Relaxed structures: Pm-3m RbAu(110) on F-43m InP(100)

3 cells of RbAu(110) on 4 of InP(100), with [1-10] along [001]; the film is strained by +2.9% and −3.0% in the plane and +0.7% along its normal. The learned potential PET-MAD placed the film on the substrate, for up to three pairs of terminations. DFT then relaxed up to 6 Å on each side of the interface, with the rest of the substrate held and the rest of the film rigid, and the same atoms of each slab alone.

The interface (24 Au, 32 In, 32 P and 24 Rb atoms), relaxed in r2SCAN+rVV10:
112
Lattice="4.162 4.162 0 -8.3241 8.3241 0 0 0 57.6" pbc="T T F"
In -0.001 0.005 6.795
In -4.163 4.167 6.795
P 0.001 2.387 7.002
P 0.001 5.946 7
P -4.161 6.549 7.002
P -4.161 10.108 7
In -2.08 6.242 8.555
In 2.078 6.243 8.556
In -6.242 10.404 8.555
In -2.084 10.405 8.556
P -2.088 4.161 10.043
P 2.088 4.16 10.044
P -6.25 8.323 10.043
P -2.074 8.322 10.044
In 0 0 11.507
In -4.162 4.162 11.507
In 0 4.162 11.507
In -4.162 8.324 11.507
P 0 2.081 12.978
P -4.162 6.243 12.978
P 0 6.243 12.978
P -4.162 10.405 12.978
In -2.081 2.081 14.45
In 2.081 2.081 14.45
In -6.243 6.243 14.45
In -2.081 6.243 14.45
P -2.081 4.162 15.921
P 2.081 4.162 15.921
P -6.243 8.324 15.921
P -2.081 8.324 15.921
In 0 0 17.393
In -4.162 4.162 17.393
In 0 4.162 17.393
In -4.162 8.324 17.393
P 0 2.081 18.864
P -4.162 6.243 18.864
P 0 6.243 18.864
P -4.162 10.405 18.864
In -2.081 2.081 20.336
In 2.081 2.081 20.336
In -6.243 6.243 20.336
In -2.081 6.243 20.336
P -2.081 4.162 21.807
P 2.081 4.162 21.807
P -6.243 8.324 21.807
P -2.081 8.324 21.807
In 0 0 23.279
In -4.162 4.162 23.279
In 0 4.162 23.279
In -4.162 8.324 23.279
P 0.02 2.078 24.738
P -0.04 6.25 24.748
P -4.159 6.256 24.763
P -4.159 10.393 24.758
In -6.239 6.25 26.241
In 2.074 6.243 26.155
In -6.239 10.346 26.24
In -2.098 6.311 26.274
P -2.323 4.154 27.685
P 2.318 4.163 27.669
P -6.506 8.285 27.798
P -1.849 8.388 27.834
In -0.003 4.144 28.417
In -4.189 8.405 28.659
Rb -0.366 0.768 30.402
Rb 0.373 7.654 30.458
Rb -6.164 6.313 30.614
Au -3.048 7.301 31.035
Au -5.062 9.736 31.003
Au 0.351 4.323 31.087
Au 1.491 5.574 33.287
Au -1.474 8.34 33.314
Au -4.234 11.229 33.307
Rb -2.046 4.97 33.505
Rb 0.783 2.173 33.616
Rb -4.891 7.716 33.725
Au -0.623 3.619 36.377
Rb 2.845 4.313 36.377
Au -3.398 6.394 36.377
Rb 0.07 7.088 36.377
Au -6.172 9.169 36.377
Rb -2.704 9.862 36.377
Rb 0.764 2.232 39.257
Rb -2.01 5.007 39.257
Au 1.458 5.7 39.257
Rb -4.785 7.781 39.257
Au -1.317 8.475 39.257
Au -4.091 11.25 39.257
Au -0.623 3.619 42.138
Rb 2.845 4.313 42.138
Au -3.398 6.394 42.138
Rb 0.07 7.088 42.138
Au -6.172 9.169 42.138
Rb -2.704 9.862 42.138
Rb 0.764 2.232 45.018
Rb -2.01 5.007 45.018
Au 1.458 5.7 45.018
Rb -4.785 7.781 45.018
Au -1.317 8.475 45.018
Au -4.091 11.25 45.018
Au -0.62 3.625 47.906
Rb 2.851 4.317 47.868
Au -3.395 6.399 47.906
Rb 0.076 7.092 47.868
Au -6.169 9.174 47.906
Rb -2.698 9.867 47.868
Au 1.458 5.705 50.656
Au -1.316 8.48 50.656
Au -4.091 11.254 50.656
Rb 0.767 2.235 50.781
Rb -2.007 5.01 50.781
Rb -4.782 7.784 50.781

The strained slab of Pm-3m RbAu(110) alone (24 Au and 24 Rb atoms), relaxed in r2SCAN+rVV10:
48
Lattice="4.162 4.162 0 -8.3241 8.3241 0 0 0 33.6" pbc="T T F"
Rb 3.2 3.439 6.711
Rb 0.428 6.224 6.722
Rb -2.345 8.993 6.728
Au -0.27 2.753 6.845
Au -3.047 5.529 6.845
Au -5.817 8.298 6.848
Rb 1.114 1.358 9.642
Rb -1.661 4.131 9.641
Au 1.81 4.828 9.586
Rb -4.43 6.908 9.644
Au -0.962 7.603 9.595
Au -3.74 10.383 9.589
Au -0.279 2.738 12.485
Rb 3.189 3.432 12.485
Au -3.054 5.513 12.485
Rb 0.414 6.206 12.485
Au -5.829 8.287 12.485
Rb -2.36 8.981 12.485
Rb 1.108 1.351 15.365
Rb -1.667 4.125 15.365
Au 1.802 4.819 15.365
Rb -4.441 6.9 15.365
Au -0.973 7.594 15.365
Au -3.748 10.368 15.365
Au -0.279 2.738 18.246
Rb 3.189 3.432 18.246
Au -3.054 5.513 18.246
Rb 0.414 6.206 18.246
Au -5.829 8.287 18.246
Rb -2.36 8.981 18.246
Rb 1.108 1.351 21.126
Rb -1.667 4.125 21.126
Au 1.802 4.819 21.126
Rb -4.441 6.9 21.126
Au -0.973 7.594 21.126
Au -3.748 10.368 21.126
Au -0.276 2.743 24.014
Rb 3.195 3.436 23.976
Au -3.051 5.518 24.014
Rb 0.42 6.21 23.976
Au -5.826 8.293 24.014
Rb -2.355 8.985 23.976
Au 1.802 4.824 26.764
Au -0.973 7.598 26.764
Au -3.747 10.373 26.764
Rb 1.111 1.354 26.889
Rb -1.663 4.128 26.889
Rb -4.438 6.903 26.889

The interface (24 Au, 32 In, 32 P and 24 Rb atoms), relaxed in r2SCAN+rVV10:
112
Lattice="4.162 4.162 0 -8.3241 8.3241 0 0 0 60.48" pbc="T T F"
P 0.004 6.188 7.53
P -4.158 10.35 7.53
In -1.606 6.25 9.353
In 1.603 6.253 9.363
In -5.768 10.412 9.353
In -2.56 10.415 9.363
P -2.086 4.17 10.764
P 2.081 4.167 10.761
P -6.248 8.332 10.764
P -2.081 8.329 10.761
In -0.003 0.025 12.26
In -0.002 4.137 12.255
In -4.165 4.187 12.26
In -4.164 8.3 12.255
P 0 2.081 13.724
P -4.162 6.243 13.724
P 0 6.243 13.724
P -4.162 10.405 13.724
In -2.081 2.081 15.195
In 2.081 2.081 15.195
In -6.243 6.243 15.195
In -2.081 6.243 15.195
P -2.081 4.162 16.667
P 2.081 4.162 16.667
P -6.243 8.324 16.667
P -2.081 8.324 16.667
In 0 0 18.138
In -4.162 4.162 18.138
In 0 4.162 18.138
In -4.162 8.324 18.138
P 0 2.081 19.61
P -4.162 6.243 19.61
P 0 6.243 19.61
P -4.162 10.405 19.61
In -2.081 2.081 21.081
In 2.081 2.081 21.081
In -6.243 6.243 21.081
In -2.081 6.243 21.081
P -2.081 4.162 22.553
P 2.081 4.162 22.553
P -6.243 8.324 22.553
P -2.081 8.324 22.553
In 0 0 24.024
In -4.162 4.162 24.024
In 0 4.162 24.024
In -4.162 8.324 24.024
P 0 2.081 25.496
P -4.162 6.243 25.496
P 0 6.243 25.496
P -4.162 10.405 25.496
In -2.073 10.373 26.938
In 2.065 6.144 26.989
In -2.055 6.268 26.968
In -6.269 10.368 26.974
P -2.105 4.13 28.428
P -6.221 8.264 28.394
P 2.089 4.071 28.525
P -2.145 8.335 28.499
In -4.198 4.928 29.658
In -0.05 3.836 29.908
In -4.288 8.902 29.975
In -4.032 12.012 29.989
Au 0.104 1.649 31.626
P -4.196 6.602 31.563
Au -2.181 5.399 32.021
P -0.315 3.922 32.452
Au -6.131 8.296 32.47
Rb 0.813 6.744 32.998
Rb -2.494 9.075 33.019
Rb 2.876 3.243 33.157
Rb -4.481 7.004 35.591
Rb 1.041 1.388 35.682
Rb -1.557 4.323 35.729
Au 1.809 5.007 35.849
Au -0.936 7.74 35.779
Au -3.762 10.408 35.861
Au -0.278 2.848 38.605
Rb 3.191 3.542 38.605
Au -3.052 5.623 38.605
Rb 0.416 6.317 38.605
Au -5.827 8.398 38.605
Rb -2.358 9.091 38.605
Rb 1.11 1.461 41.486
Rb -1.665 4.236 41.486
Au 1.803 4.929 41.486
Rb -4.44 7.01 41.486
Au -0.971 7.704 41.486
Au -3.746 10.479 41.486
Au -0.278 2.848 44.366
Rb 3.191 3.542 44.366
Au -3.052 5.623 44.366
Rb 0.416 6.317 44.366
Au -5.827 8.398 44.366
Rb -2.358 9.091 44.366
Rb 1.11 1.461 47.247
Rb -1.665 4.236 47.247
Au 1.803 4.929 47.247
Rb -4.44 7.01 47.247
Au -0.971 7.704 47.247
Au -3.746 10.479 47.247
Au -0.274 2.854 50.135
Rb 3.197 3.546 50.097
Au -3.049 5.628 50.135
Rb 0.422 6.321 50.097
Au -5.824 8.403 50.135
Rb -2.353 9.095 50.097
Au 1.804 4.934 52.884
Au -0.971 7.709 52.884
Au -3.745 10.483 52.884
Rb 1.113 1.464 53.009
Rb -1.662 4.239 53.009
Rb -4.436 7.013 53.009
